Relaxed surfaces of Co4B4La6Zn2NaLi (P4mm)

Miller indices refer to the conventional cell with roughly a = 3.6 Å, c = 29.0 Å. A slab's termination, or an adsorbate's site, needn't be the most stable one. Unless it was free, the lattice is the bulk crystal's, which may come from another functional.

A (001) slab (4 B, 4 Co, 6 La, 1 Li, 1 Na and 2 Zn atoms, net moment 1.1 μB), relaxed in r2SCAN+rVV10 with the first 10 atoms held:
18
Lattice="3.5822 0 0 0 3.5822 0 0 0 41.5172" pbc="T T F"
La 0 0 12.717
Zn 1.791 1.791 14.89
La 0 0 16.73
Na 1.791 1.791 19.819
Li 0 0 22.079
La 1.791 1.791 24.809
B 0 0 26.326
Co 1.791 0 27.218
Co 0 1.791 27.218
B 1.791 1.791 28.082
La 1.791 1.791 7.882
B 0 0 9.34
Co 1.791 0 10.25
Co 0 1.791 10.25
B 1.791 1.791 11.119
La 0 0 29.683
Zn 1.791 1.791 31.856
La 0 0 33.666

A (110) slab (20 B, 20 Co, 30 La, 5 Li, 5 Na and 10 Zn atoms, net moment 2.6 μB), relaxed in r2SCAN+rVV10 with the first 22 atoms held:
90
Lattice="5.066 0 0 0 28.9416 0 0 0 28.305" pbc="T T F"
Co 1.266 0.027 12.886
Co 3.799 0.027 12.886
Co 1.266 16.983 12.886
Co 3.799 16.983 12.886
B 0 0.888 14.152
La 2.533 2.482 14.152
Zn 0 4.655 14.152
La 2.533 6.495 14.152
Na 0 9.584 14.152
Li 2.533 11.844 14.152
La 0 14.574 14.152
B 2.533 16.091 14.152
B 0 17.847 14.152
La 2.533 19.449 14.152
Zn 0 21.579 14.152
La 2.533 23.462 14.152
La 0 26.527 14.152
B 2.533 28.086 14.152
Co 1.266 0.027 15.419
Co 3.799 0.027 15.419
Co 1.266 16.983 15.419
Co 3.799 16.983 15.419
Co 1.262 17.074 7.854
Co 3.804 17.074 7.854
La 2.533 19.258 8.548
La 0 14.938 8.592
Na 0 9.505 8.837
La 2.533 2.265 8.944
La 0 26.901 8.912
La 2.533 6.251 8.972
La 2.533 23.308 9.027
B 2.533 16.282 9.1
B 0 17.869 9.115
Zn 0 4.505 9.236
Li 2.533 11.935 9.211
Zn 0 21.531 9.212
B 2.533 28.01 9.346
B 0 1.102 9.428
Co 1.268 0.058 10.39
Co 3.798 0.058 10.39
Co 1.263 17.049 10.387
Co 3.803 17.049 10.387
Li 0 11.916 11.345
Zn 2.533 4.635 11.456
Na 2.533 9.526 11.483
Zn 2.533 21.576 11.469
B 2.533 0.976 11.65
La 0 6.527 11.646
La 2.533 14.623 11.601
B 0 16.118 11.607
B 2.533 17.878 11.644
La 0 19.526 11.621
La 0 23.598 11.555
La 2.533 26.424 11.589
B 0 28.022 11.628
La 0 2.579 11.727
La 0 19.567 16.547
La 0 6.558 16.61
La 2.533 14.536 16.644
B 2.533 17.948 16.639
B 2.533 0.903 16.664
La 0 2.516 16.708
B 0 16.048 16.683
La 2.533 26.506 16.748
B 0 28.085 16.694
Zn 2.533 4.64 16.795
Na 2.533 9.56 16.839
Zn 2.533 21.585 16.859
La 0 23.566 16.865
Li 0 11.896 16.965
Co 1.268 0.062 17.918
Co 3.798 0.062 17.918
Co 1.263 17.059 17.916
Co 3.803 17.059 17.916
B 2.533 16.061 18.942
B 0 18.135 18.86
Zn 0 4.561 19.029
B 0 0.856 19.197
Li 2.533 12.005 19.156
Zn 0 21.36 19.155
B 2.533 28.226 19.204
La 2.533 6.211 19.272
La 0 14.969 19.363
La 2.533 19.235 19.375
La 2.533 23.171 19.39
Na 0 9.497 19.466
La 0 26.864 19.693
La 2.533 2.254 19.796
Co 1.263 0.068 20.455
Co 3.803 0.068 20.455

A (104) slab (16 B, 16 Co, 24 La, 4 Li, 4 Na and 8 Zn atoms, net moment 3.3 μB), relaxed in r2SCAN+rVV10 with the first 29 atoms held:
72
Lattice="3.5822 0 0 0 32.2945 0 0 0 29.3211" pbc="T T F"
La 0 17.848 12.189
Co 1.791 10.452 12.525
La 0 26.572 12.511
Zn 1.791 15.365 12.959
Co 0 23.577 13.027
La 1.791 7.498 13.061
B 1.791 24.348 13.409
Li 0 4.256 13.454
La 0 12.661 13.618
Na 1.791 1.437 14.057
Co 0 9.657 14.13
B 0 21.992 14.241
La 0 30.168 14.292
B 1.791 10.431 14.513
Co 1.791 22.783 14.632
Zn 1.791 27.725 15.08
La 1.791 19.799 15.154
B 0 8.063 15.339
La 0 16.258 15.399
Co 1.791 8.863 15.735
La 0 24.983 15.721
Zn 1.791 13.776 16.169
Co 0 21.988 16.237
La 1.791 5.909 16.271
B 1.791 22.759 16.619
Li 0 2.667 16.665
La 0 11.072 16.829
Co 0 8.068 17.34
Na 1.791 32.142 17.267
B 0 25.468 7.94
Co 1.791 25.938 8.368
La 1.791 23.178 8.632
La 0 19.314 8.819
B 0 11.676 9.03
La 0 28.012 9.106
Co 1.791 12.071 9.467
La 1.791 9.354 9.775
Zn 1.791 17.039 9.817
Co 0 25.24 9.917
La 0 14.245 10.152
B 1.791 26.001 10.306
Li 0 5.937 10.373
Na 1.791 2.908 10.803
Co 0 11.342 11.005
B 0 23.581 11.013
B 1.791 12.08 11.394
Co 1.791 24.365 11.44
La 0 31.588 11.358
Zn 1.791 29.18 11.682
La 1.791 21.386 11.861
B 0 9.659 12.104
B 0 20.39 17.396
La 0 28.531 17.54
B 1.791 8.866 17.744
Co 1.791 21.14 17.765
Zn 1.791 25.995 18.261
B 0 6.48 18.515
La 0 14.437 18.664
Co 1.791 7.25 18.887
La 1.791 18.364 18.876
La 0 23.244 19.096
Zn 1.791 11.971 19.309
Co 0 20.441 19.31
Li 0 1.221 19.694
B 1.791 20.949 19.749
La 1.791 4.533 19.928
La 0 9.363 20.092
Co 0 6.616 20.451
Na 1.791 30.408 20.546
La 0 26.647 20.595
B 1.791 7.051 20.89
Zn 1.791 24.354 21.623

A (001) slab (4 B, 4 Co, 6 La, 1 Li, 1 Na and 2 Zn atoms, net moment 0.3 μB), relaxed in r2SCAN+rVV10 with the first 13 atoms held:
18
Lattice="3.5822 0 0 0 3.5822 0 0 0 41.4924" pbc="T T F"
La 1.791 1.791 12.81
B 0 0 14.327
Co 1.791 0 15.219
Co 0 1.791 15.219
B 1.791 1.791 16.083
La 0 0 17.684
Zn 1.791 1.791 19.815
La 0 0 21.698
La 1.791 1.791 24.762
B 0 0 26.322
Co 1.791 0 27.205
Co 0 1.791 27.205
B 1.791 1.791 28.065
Na 1.791 1.791 7.74
Li 0 0 10.043
La 0 0 29.661
Zn 1.791 1.791 31.831
La 0 0 33.635

A (115) slab (20 B, 20 Co, 30 La, 5 Li, 5 Na and 10 Zn atoms, net moment 2.3 μB), relaxed in r2SCAN+rVV10 with the first 41 atoms held:
90
Lattice="5.066 0 0 2.533 31.5914 0 0 0 29.6534" pbc="T T F"
Li 5.066 6.788 12.375
La 5.066 19.463 12.392
B 5.066 13.303 12.461
La 2.533 0.873 12.551
B 5.066 26.312 12.624
La 2.533 14.771 13.103
Co 1.266 12.005 13.275
Co 3.799 12.005 13.275
La 2.533 27.773 13.263
Co 3.799 25.016 13.439
Co 6.332 25.016 13.439
La 2.533 9.29 13.47
La 2.533 22.271 13.62
Na 5.066 3.703 13.79
Zn 5.066 16.723 13.957
B 5.066 10.68 14.078
Zn 5.066 29.764 14.134
B 5.066 23.7 14.246
Li 2.533 5.773 14.696
La 2.533 18.448 14.712
B 2.533 12.288 14.782
B 2.533 25.296 14.944
La 2.533 31.449 14.872
La 5.066 13.755 15.424
Co 1.266 10.989 15.596
Co 3.799 10.989 15.596
La 5.066 26.757 15.584
La 5.066 8.274 15.79
Co 3.799 24.001 15.76
Co 6.332 24.001 15.76
La 5.066 21.255 15.941
Na 2.533 2.687 16.11
Zn 2.533 15.707 16.278
B 2.533 9.664 16.398
Zn 2.533 28.748 16.455
B 2.533 22.684 16.566
Li 5.066 4.757 17.016
La 5.066 17.432 17.033
B 5.066 11.272 17.102
La 5.066 30.433 17.192
B 5.066 24.281 17.265
B 5.064 15.552 8.14
La 2.531 16.748 8.134
La 2.532 11.956 8.472
Co 1.203 14.243 8.774
Co 3.861 14.242 8.774
Zn 5.053 18.551 9.333
B 5.065 12.836 9.476
La 2.521 20.296 9.838
Li 2.532 7.96 10.066
B 2.533 14.458 10.198
B 2.532 27.432 10.525
La 5.065 28.682 10.656
La 5.067 15.871 10.9
Co 1.272 13.065 10.981
Co 3.793 13.066 10.981
La 5.064 23.746 10.979
La 5.066 10.409 11.088
Co 3.739 26.143 11.199
Co 6.392 26.142 11.198
Na 2.534 4.796 11.374
Zn 2.538 17.79 11.423
B 2.533 11.749 11.743
B 2.533 24.771 11.946
Zn 2.534 30.648 11.918
Co 1.205 9.908 17.834
Co 3.861 9.908 17.834
La 2.534 25.701 17.974
Co 3.805 22.993 18.06
Co 6.328 22.994 18.06
La 2.533 12.286 18.177
La 2.532 20.159 18.283
Zn 5.067 14.598 18.433
Na 5.066 1.594 18.508
B 5.066 8.624 18.534
La 2.533 7.515 18.608
B 5.066 21.635 18.86
Zn 5.066 27.599 18.86
Li 2.533 3.792 19.073
La 2.535 16.16 19.262
B 2.533 23.224 19.538
La 2.534 29.364 19.465
Co 3.738 21.87 20.293
Co 6.395 21.87 20.293
La 5.067 24.19 20.715
Zn 2.535 26.584 20.918
Na 2.534 0.369 20.974
La 5.066 19.482 21.043
B 2.534 20.589 21.014
La 5.068 27.941 21.761

A (113) slab (20 B, 20 Co, 30 La, 5 Li, 5 Na and 10 Zn atoms, net moment 0.8 μB), relaxed in r2SCAN+rVV10 with the first 36 atoms held:
90
Lattice="5.066 0 0 2.533 29.9226 0 0 0 28.9011" pbc="T T F"
Na 5.066 7.34 12.066
La 5.066 17.525 12.121
B 5.066 28.208 12.307
Li 2.533 9.526 12.64
Co 1.266 14.818 12.72
Co 3.799 14.818 12.72
Zn 2.533 19.585 12.662
La 2.533 29.75 12.712
La 5.066 21.406 13.14
Zn 2.533 1.93 13.264
La 5.066 12.167 13.333
Co 3.799 27.054 13.314
Co 6.332 27.054 13.314
La 5.066 3.709 13.731
B 2.533 13.634 13.718
La 2.533 24.37 13.918
B 5.066 15.332 14.164
B 5.066 25.879 14.315
Na 2.533 6.697 14.516
La 2.533 16.881 14.571
B 2.533 27.565 14.757
Li 5.066 8.882 15.09
Zn 5.066 18.942 15.112
Co 1.266 14.175 15.17
Co 3.799 14.175 15.17
La 5.066 29.107 15.162
La 2.533 20.763 15.59
Zn 5.066 1.286 15.714
La 2.533 11.523 15.783
Co 3.799 26.411 15.764
Co 6.332 26.411 15.764
La 2.533 3.066 16.181
B 5.066 12.991 16.168
La 5.066 23.727 16.368
B 2.533 14.689 16.614
B 2.533 25.236 16.765
Co 3.799 16.122 7.837
Co 6.335 16.125 7.841
La 5.075 13.908 8.069
Co 3.799 28.35 8.449
Co 6.333 28.35 8.449
La 2.533 26.142 8.617
B 2.535 15.049 8.88
La 2.531 18.08 9.087
B 5.066 16.58 9.262
Na 2.541 8.341 9.373
B 5.066 27.254 9.459
La 2.533 0.382 9.67
B 2.533 28.812 9.863
Li 5.074 10.299 10.3
Co 3.801 15.49 10.317
Co 6.333 15.49 10.318
Zn 5.072 20.093 10.312
La 2.538 21.867 10.571
Zn 5.063 2.396 10.935
La 2.535 12.816 10.889
Co 3.8 27.709 10.896
Co 6.332 27.709 10.896
La 2.53 4.095 11.185
B 5.067 14.292 11.27
La 5.067 25.003 11.439
B 2.534 15.989 11.742
B 2.533 26.53 11.861
La 5.067 16.353 16.937
Na 5.067 6.09 17.008
B 5.066 27.023 17.204
La 2.533 28.599 17.529
Co 1.26 13.581 17.638
Co 3.807 13.581 17.638
Zn 2.534 18.261 17.739
Li 2.535 8.383 17.84
La 5.065 20.254 18.116
Co 3.801 25.837 18.212
Co 6.331 25.838 18.211
Zn 2.533 0.574 18.298
B 2.533 12.346 18.37
La 5.066 2.462 18.602
La 5.066 11.193 18.558
B 5.066 14.388 18.818
B 5.066 24.602 18.947
La 2.533 23.411 19.169
B 2.533 26.609 19.405
La 2.533 15.329 19.596
Na 2.534 5.253 19.683
Li 5.068 7.634 19.844
Zn 5.066 17.554 19.824
La 5.066 27.581 20.181
Zn 2.533 29.807 20.424
La 2.533 19.105 20.559
La 2.533 1.445 21.107

A (111) slab (20 B, 20 Co, 30 La, 5 Li, 5 Na and 10 Zn atoms, net moment 1.9 μB), relaxed in r2SCAN+rVV10 with the first 34 atoms held:
90
Lattice="5.066 0 0 2.533 29.0523 0 0 0 28.0598" pbc="T T F"
B 2.533 27.759 11.76
B 2.533 0.442 11.911
La 5.066 2.031 12.051
Co 3.799 16.587 12.053
Co 6.332 16.587 12.053
Zn 2.533 4.196 12.24
La 5.066 6.028 12.4
Na 2.533 9.106 12.67
Li 5.066 11.357 12.867
La 2.533 14.077 13.105
Co 3.799 28.528 13.098
Co 6.332 28.528 13.098
B 5.066 15.588 13.237
B 2.533 17.337 13.39
La 5.066 18.933 13.53
Zn 2.533 21.055 13.716
La 5.066 22.931 13.88
La 2.533 25.984 14.147
B 5.066 27.538 14.283
B 5.066 0.222 14.435
La 2.533 1.81 14.574
Co 3.799 16.367 14.577
Co 6.332 16.367 14.577
Zn 5.066 3.975 14.763
La 2.533 5.808 14.924
Na 5.066 8.885 15.193
Li 2.533 11.136 15.39
La 5.066 13.856 15.628
Co 3.799 28.307 15.622
Co 6.332 28.307 15.622
B 2.533 15.367 15.76
B 5.066 17.116 15.913
La 2.533 18.712 16.053
Zn 5.066 20.834 16.239
Li 5.065 11.997 7.932
La 2.532 14.969 7.914
Co 3.799 28.977 8.046
Co 6.337 28.975 8.045
La 5.064 19.16 8.29
B 5.064 15.976 8.463
La 5.066 23.072 8.597
B 2.532 18.026 8.722
Zn 2.532 21.263 8.697
La 2.538 26.776 8.66
La 2.535 2.046 8.914
B 5.069 28.113 9.251
B 5.068 0.595 9.38
Co 3.796 16.876 9.577
Co 6.333 16.876 9.577
La 2.536 5.921 9.815
Zn 5.069 4.255 9.861
Na 5.066 9.218 10.034
Li 2.532 11.648 10.089
La 5.065 14.234 10.608
Co 3.802 28.765 10.603
Co 6.334 28.768 10.604
B 2.532 15.769 10.717
B 5.065 17.654 10.924
Zn 5.055 21.282 10.979
La 2.529 19.259 11.149
La 2.521 23.217 11.207
La 5.069 26.196 11.557
La 2.534 22.826 16.474
La 5.065 25.665 16.686
B 2.532 27.251 16.793
B 2.533 0.095 16.934
La 5.066 1.712 16.995
Co 3.798 16.156 17.071
Co 6.335 16.156 17.071
Zn 2.532 3.735 17.459
La 5.064 5.664 17.45
Li 5.064 10.94 17.754
Na 2.531 8.625 17.904
Co 3.8 28.124 18.108
Co 6.331 28.124 18.108
B 5.067 15.274 18.286
B 2.532 16.826 18.423
Zn 2.529 20.528 18.606
La 2.544 13.879 18.702
La 5.06 22.261 18.903
La 5.065 18.178 19.107
B 5.065 27.048 19.063
B 5.066 0.033 19.153
La 2.532 25.901 19.396
Zn 5.063 3.39 19.642
Co 3.801 15.946 19.619
Co 6.336 15.932 19.619
La 2.533 1.139 19.743
La 2.531 5.095 20.09
Na 5.065 8.367 20.389

A (103) slab (16 B, 16 Co, 24 La, 4 Li, 4 Na and 8 Zn atoms, net moment 0.7 μB), relaxed in r2SCAN+rVV10 with the first 29 atoms held:
72
Lattice="3.5822 0 0 0 30.8724 0 0 0 29.0903" pbc="T T F"
B 0 26.33 11.995
Zn 1.791 1.247 12.235
La 1.791 11.792 12.329
La 0 16.985 12.347
Co 1.791 27.157 12.303
Li 0 8.609 13.058
La 1.791 24.244 13.132
Co 0 14.051 13.168
La 0 29.459 13.157
B 1.791 14.86 13.468
La 0 20.748 13.744
Na 1.791 5.867 13.95
Co 0 26.534 13.982
B 1.791 27.34 14.281
B 0 12.591 14.536
La 0 2.348 14.554
Co 1.791 13.427 14.847
Zn 1.791 18.359 14.768
B 0 25.083 15.354
Zn 1.791 0 15.593
La 1.791 10.545 15.687
La 0 15.738 15.705
Co 1.791 25.91 15.661
Li 0 7.362 16.416
Co 0 12.804 16.526
La 1.791 22.997 16.49
La 0 28.212 16.515
B 1.791 13.613 16.826
La 0 19.501 17.102
B 0 15.53 7.906
Zn 1.791 21.579 7.957
Co 1.791 16.005 8.293
Zn 1.791 2.628 8.837
La 0 18.208 8.776
B 0 27.701 8.794
La 1.791 13.327 8.851
Co 1.791 28.38 9.068
La 1.791 25.582 9.626
La 0 30.642 9.715
Li 0 9.959 9.812
Co 0 15.45 9.905
B 1.791 16.241 10.211
Na 1.791 6.91 10.378
La 0 21.826 10.39
Co 0 27.866 10.713
B 1.791 28.678 11.003
La 0 3.448 11.152
B 0 13.883 11.155
Zn 1.791 19.451 11.308
Co 1.791 14.704 11.502
Na 1.791 4.479 17.285
Co 0 25.318 17.325
B 1.791 26.124 17.656
B 0 11.34 17.856
La 0 0.952 18.072
Co 1.791 12.136 18.142
Zn 1.791 17.017 18.144
B 0 23.841 18.635
Co 1.791 24.613 18.934
Zn 1.791 29.367 19.026
La 0 14.421 19.131
Li 0 6.303 19.429
La 1.791 9.597 19.553
Co 0 11.685 19.762
La 0 26.809 20.002
B 1.791 12.222 20.133
La 0 18.4 20.159
La 1.791 21.934 20.3
Co 0 24.093 20.539
Na 1.791 3.408 20.687
B 1.791 24.568 20.936
La 0 30.757 20.979

A (101) slab (12 B, 12 Co, 18 La, 3 Li, 3 Na and 6 Zn atoms, net moment 3.1 μB), relaxed in r2SCAN+rVV10 with the first 18 atoms held:
54
Lattice="3.5822 0 0 0 29.1625 0 0 0 25.7235" pbc="T T F"
Li 0 11.314 11.375
La 1.791 26.106 11.401
Co 0 28.53 11.701
B 1.791 0.221 11.807
B 0 15.529 11.897
Co 1.791 16.415 12.006
Zn 1.791 3.96 12.27
La 0 18.861 12.309
La 0 22.844 12.802
Na 1.791 8.852 12.875
B 0 27.434 13.37
La 1.791 13.804 13.488
Co 1.791 28.31 13.479
La 0 1.583 13.78
Co 0 16.195 13.784
B 1.791 17.051 13.89
La 0 5.566 14.273
Zn 1.791 20.756 14.348
Na 1.791 6.981 7.312
La 1.791 27.113 7.585
B 1.791 0.577 8.254
Co 0 29.022 8.301
Zn 1.791 4.21 8.482
B 0 16.093 8.47
Co 1.791 16.829 8.578
La 0 19.101 8.679
La 0 23.275 9.23
Li 0 9.205 9.416
La 1.791 14.284 9.79
B 0 27.86 9.845
Co 1.791 28.703 9.964
La 0 2.045 10.109
Co 0 16.729 10.305
B 1.791 17.596 10.392
La 0 5.8 10.471
Zn 1.791 21.125 10.556
La 1.791 25.645 15.148
Li 0 11.17 15.214
Co 0 28.192 15.214
B 1.791 29.053 15.33
B 0 15.095 15.453
Co 1.791 15.965 15.524
Zn 1.791 3.336 15.834
La 0 18.451 15.769
Na 1.791 8.485 16.544
La 0 21.563 16.717
B 0 27.16 16.851
Co 1.791 27.901 16.923
Co 0 15.983 17.218
La 0 0.973 17.327
La 0 5.122 17.438
B 1.791 16.755 17.391
La 1.791 14 17.498
Zn 1.791 18.837 18.185

A (114) slab (20 B, 20 Co, 30 La, 5 Li, 5 Na and 10 Zn atoms, net moment 1.3 μB), relaxed in r2SCAN+rVV10 with the first 39 atoms held:
90
Lattice="5.066 0 0 0 30.6639 0 0 0 29.3601" pbc="T T F"
La 0 0.669 12.217
Na 0 8.209 12.173
B 2.533 16.844 12.512
Co 1.266 28.597 12.601
Co 3.799 28.597 12.601
Zn 2.533 2.72 12.935
Li 2.533 10.341 12.92
La 0 18.356 13.042
La 0 25.874 12.99
Co 1.266 15.611 13.423
Co 3.799 15.611 13.423
La 0 4.456 13.543
B 2.533 27.346 13.505
Zn 2.533 20.367 13.746
La 0 12.919 13.822
B 0 28.991 14.081
B 2.533 14.351 14.323
La 0 22.144 14.368
Na 2.533 7.372 14.564
La 2.533 30.496 14.608
B 0 16.007 14.903
Co 1.266 27.76 14.992
Co 3.799 27.76 14.992
Zn 0 1.883 15.326
Li 0 9.504 15.31
La 2.533 17.519 15.433
La 2.533 25.037 15.38
Co 1.266 14.774 15.813
Co 3.799 14.774 15.813
La 2.533 3.619 15.934
B 0 26.509 15.896
Zn 0 19.53 16.136
La 2.533 12.082 16.213
B 2.533 28.154 16.472
B 0 13.514 16.714
La 2.533 21.307 16.759
Na 0 6.535 16.955
La 0 29.659 16.999
B 2.533 15.17 17.294
La 0 28.222 7.786
Co 1.272 30.376 7.869
Co 3.794 30.376 7.869
La 0 15.052 8.72
Co 1.266 17.279 8.674
Co 3.8 17.279 8.674
B 2.533 29.161 8.761
B 0 0.034 9.331
La 2.533 1.529 9.296
Na 2.533 9.41 9.578
B 2.533 16.11 9.602
B 0 17.647 10.123
La 2.533 19.13 10.088
Co 1.263 29.477 10.246
Co 3.803 29.477 10.246
La 2.533 26.847 10.567
Zn 0 3.398 10.661
Li 0 11.286 10.664
La 2.533 5.078 11.058
Co 1.264 16.456 11.069
Co 3.802 16.456 11.069
B 0 28.198 11.104
La 2.533 13.756 11.442
Zn 0 21.04 11.444
B 2.533 29.849 11.714
B 0 15.194 11.933
La 2.533 22.801 11.867
Co 1.265 26.928 17.404
Co 3.801 26.928 17.404
La 0 16.757 17.742
Zn 2.533 0.908 17.865
Li 2.533 8.77 17.978
B 2.533 25.633 18.015
La 0 24.415 18.114
Co 1.261 13.975 18.226
Co 3.805 13.975 18.226
La 0 2.75 18.286
Zn 2.533 18.591 18.729
B 0 27.549 18.689
La 0 11.518 18.943
B 2.533 12.683 18.856
La 0 20.338 19.137
B 0 14.663 19.484
La 2.533 28.467 19.546
Na 2.533 5.473 19.58
Zn 0 0.061 19.936
Li 0 7.853 19.896
La 2.533 15.474 20.379
La 2.533 1.547 20.733
Zn 0 17.625 20.759
La 2.533 19.095 21.615

A (114) slab (20 B, 20 Co, 30 La, 5 Li, 5 Na and 10 Zn atoms, net moment 0.4 μB), relaxed in r2SCAN+rVV10 with the first 42 atoms held:
90
Lattice="5.066 0 0 0 30.6639 0 0 0 29.645" pbc="T T F"
La 0 20.47 12.066
Na 2.533 5.698 12.262
La 2.533 28.822 12.306
B 0 14.333 12.601
Co 1.266 26.087 12.69
Co 3.799 26.087 12.69
Zn 0 0.209 13.024
Li 0 7.831 13.009
La 2.533 15.845 13.131
La 2.533 23.363 13.079
Co 1.266 13.1 13.512
Co 3.799 13.1 13.512
La 2.533 1.945 13.632
B 0 24.835 13.594
Zn 0 17.856 13.835
La 2.533 10.408 13.911
B 2.533 26.48 14.17
B 0 11.84 14.412
La 2.533 19.634 14.457
Na 0 4.861 14.653
La 0 27.985 14.697
B 2.533 13.496 14.992
Co 1.266 25.25 15.081
Co 3.799 25.25 15.081
Li 2.533 6.994 15.399
Zn 2.533 30.036 15.415
La 0 15.008 15.522
La 0 22.526 15.469
Co 1.266 12.263 15.902
Co 3.799 12.263 15.902
La 0 1.108 16.023
B 2.533 23.998 15.985
Zn 2.533 17.019 16.225
La 0 9.571 16.302
B 0 25.643 16.561
B 2.533 11.003 16.803
La 0 18.797 16.848
Na 2.533 4.024 17.044
La 2.533 27.148 17.088
B 0 12.66 17.383
Co 1.266 24.413 17.472
Co 3.799 24.413 17.472
La 2.533 17.442 8.036
B 0 16.249 8.127
La 2.533 12.69 8.721
Co 1.204 14.989 8.856
Co 3.862 14.989 8.856
Zn 0 19.33 9.089
La 2.533 21.113 9.464
B 2.533 28.245 9.596
La 0 29.479 9.557
B 0 13.635 9.66
B 2.533 15.312 10.259
La 0 24.626 10.346
Co 1.323 27.026 10.375
Co 3.743 27.026 10.375
Li 2.533 8.753 10.642
Zn 2.533 0.796 10.693
La 0 16.77 10.856
La 0 2.499 11.105
Co 1.272 13.982 11.144
Co 3.794 13.982 11.144
Zn 2.533 18.726 11.227
B 2.533 25.718 11.226
La 0 11.338 11.45
B 0 27.359 11.784
B 2.533 12.731 12.004
La 2.533 21.616 17.907
Zn 0 29.119 17.909
Li 0 6.362 18.081
Co 1.203 11.35 18.215
Co 3.863 11.35 18.215
La 2.533 0.316 18.39
La 2.533 13.753 18.374
B 0 23.135 18.374
Zn 0 16.072 18.456
B 2.533 24.78 18.917
B 0 10.116 19.005
La 2.533 9.056 19.223
La 2.533 17.687 19.174
Na 0 3.026 19.569
Co 1.329 23.487 19.781
Co 3.737 23.487 19.781
Li 2.533 5.287 20.017
La 0 25.858 19.968
Zn 2.533 28.252 19.979
B 2.533 22.268 20.598
La 0 21.166 20.715
La 0 29.687 20.789
Na 2.533 2.047 21.885

A (102) slab (12 B, 12 Co, 18 La, 3 Li, 3 Na and 6 Zn atoms, net moment 0.5 μB), relaxed in r2SCAN+rVV10 with the first 21 atoms held:
54
Lattice="3.5822 0 0 0 29.8152 0 0 0 26.2467" pbc="T T F"
B 0 26.403 11.297
Zn 1.791 19.656 11.472
Co 1.791 27.26 11.509
B 0 13.898 11.892
Na 1.791 7.151 12.067
Co 1.791 14.764 12.107
La 0 29.642 12.099
La 0 17.157 12.699
La 1.791 24.458 12.661
La 0 3.722 13.063
Co 0 26.829 13.248
La 1.791 11.995 13.266
B 1.791 27.664 13.455
La 0 21.053 13.663
Co 0 14.334 13.845
B 1.791 15.172 14.053
Li 0 8.914 14.349
Zn 1.791 1.506 14.36
B 0 25.542 14.774
Zn 1.791 18.795 14.949
Co 1.791 26.399 14.987
B 0 27.443 7.941
Co 1.791 28.132 8.152
La 0 0.549 8.567
Na 1.791 8.069 8.6
B 0 14.895 8.566
Co 1.791 15.613 8.761
La 1.791 25.449 9.05
La 0 17.874 9.205
La 1.791 12.931 9.642
La 0 4.514 9.908
Co 0 27.786 9.852
B 1.791 28.634 10.055
La 0 21.833 10.278
Co 0 15.289 10.458
B 1.791 16.146 10.657
Zn 1.791 2.232 10.777
Li 0 9.808 10.953
B 0 13.066 15.391
Co 1.791 13.911 15.548
Na 1.791 6.086 15.677
La 0 28.733 15.75
La 0 16.36 16.085
La 1.791 23.888 16.549
La 0 2.522 16.577
Co 0 26.02 16.634
B 1.791 26.638 16.943
Co 0 13.757 17.233
Li 0 8.469 17.405
La 1.791 11.742 17.366
La 0 19.377 17.375
B 1.791 14.507 17.482
Zn 1.791 0.413 18.015
Zn 1.791 16.479 18.525

A (113) slab (20 B, 20 Co, 30 La, 5 Li, 5 Na and 10 Zn atoms, net moment 2.3 μB), relaxed in r2SCAN+rVV10 with the first 31 atoms held:
90
Lattice="5.066 0 0 2.533 29.9226 0 0 0 27.7025" pbc="T T F"
La 2.533 20.763 11.942
Zn 5.066 1.286 12.066
La 2.533 11.523 12.134
Co 3.799 26.411 12.115
Co 6.332 26.411 12.115
La 2.533 3.066 12.533
B 5.066 12.991 12.52
La 5.066 23.727 12.72
B 2.533 14.689 12.966
B 2.533 25.236 13.116
Na 5.066 6.054 13.317
La 5.066 16.238 13.372
B 5.066 26.921 13.559
Li 2.533 8.239 13.891
Zn 2.533 18.299 13.913
Co 1.266 13.532 13.971
Co 3.799 13.532 13.971
La 2.533 28.464 13.964
La 5.066 20.12 14.392
Zn 2.533 0.643 14.515
La 5.066 10.88 14.584
Co 3.799 25.768 14.565
Co 6.332 25.768 14.565
La 5.066 2.422 14.983
B 2.533 12.347 14.97
La 2.533 23.084 15.17
B 5.066 14.045 15.416
B 5.066 24.593 15.566
Na 2.533 5.41 15.767
La 2.533 15.595 15.822
B 2.533 26.278 16.009
La 5.066 25.613 7.719
Na 5.066 7.479 8.154
La 5.066 17.357 8.175
B 2.533 16.187 8.354
B 2.533 26.44 8.455
La 2.533 29.609 8.899
Zn 2.533 19.356 9.085
B 5.066 28.39 9.08
Li 2.533 9.588 9.197
Co 1.33 14.993 9.189
Co 3.736 14.993 9.189
La 5.066 21.279 9.224
La 5.066 12.614 9.262
Zn 2.533 1.723 9.691
Co 3.798 27.118 9.732
Co 6.334 27.118 9.732
La 5.066 3.498 10.008
B 2.533 13.724 10.113
La 2.533 24.301 10.223
B 5.066 15.401 10.558
Na 2.533 6.612 10.727
B 5.066 25.842 10.657
La 2.533 16.952 11.024
Li 5.066 8.968 11.201
Zn 5.066 18.98 11.191
B 2.533 27.657 11.189
Co 1.261 14.179 11.551
Co 3.805 14.179 11.551
La 5.066 29.195 11.681
Co 1.266 12.909 16.396
Co 3.8 12.909 16.396
Zn 5.066 17.586 16.504
La 5.066 27.841 16.453
Li 5.066 7.58 16.648
La 2.533 19.497 16.856
La 2.533 10.21 17.023
Co 3.8 25.144 16.988
Co 6.332 25.144 16.988
Zn 2.533 29.86 17.065
La 2.533 1.857 17.379
B 5.066 11.695 17.396
B 2.533 13.409 17.815
B 2.533 24.027 18.012
La 5.066 22.579 18.175
B 5.066 25.58 18.428
Na 5.066 4.696 18.566
Zn 2.533 16.864 18.62
Li 2.533 7.248 18.847
Co 1.333 12.165 18.77
Co 3.733 12.165 18.77
La 5.066 14.55 18.78
Zn 5.066 29.231 19.197
La 5.066 18.309 19.348
La 2.533 26.78 19.346
Co 3.801 24.496 19.425
Co 6.331 24.496 19.425
B 2.533 10.998 19.664
La 5.066 0.783 19.851
La 5.066 9.966 19.916
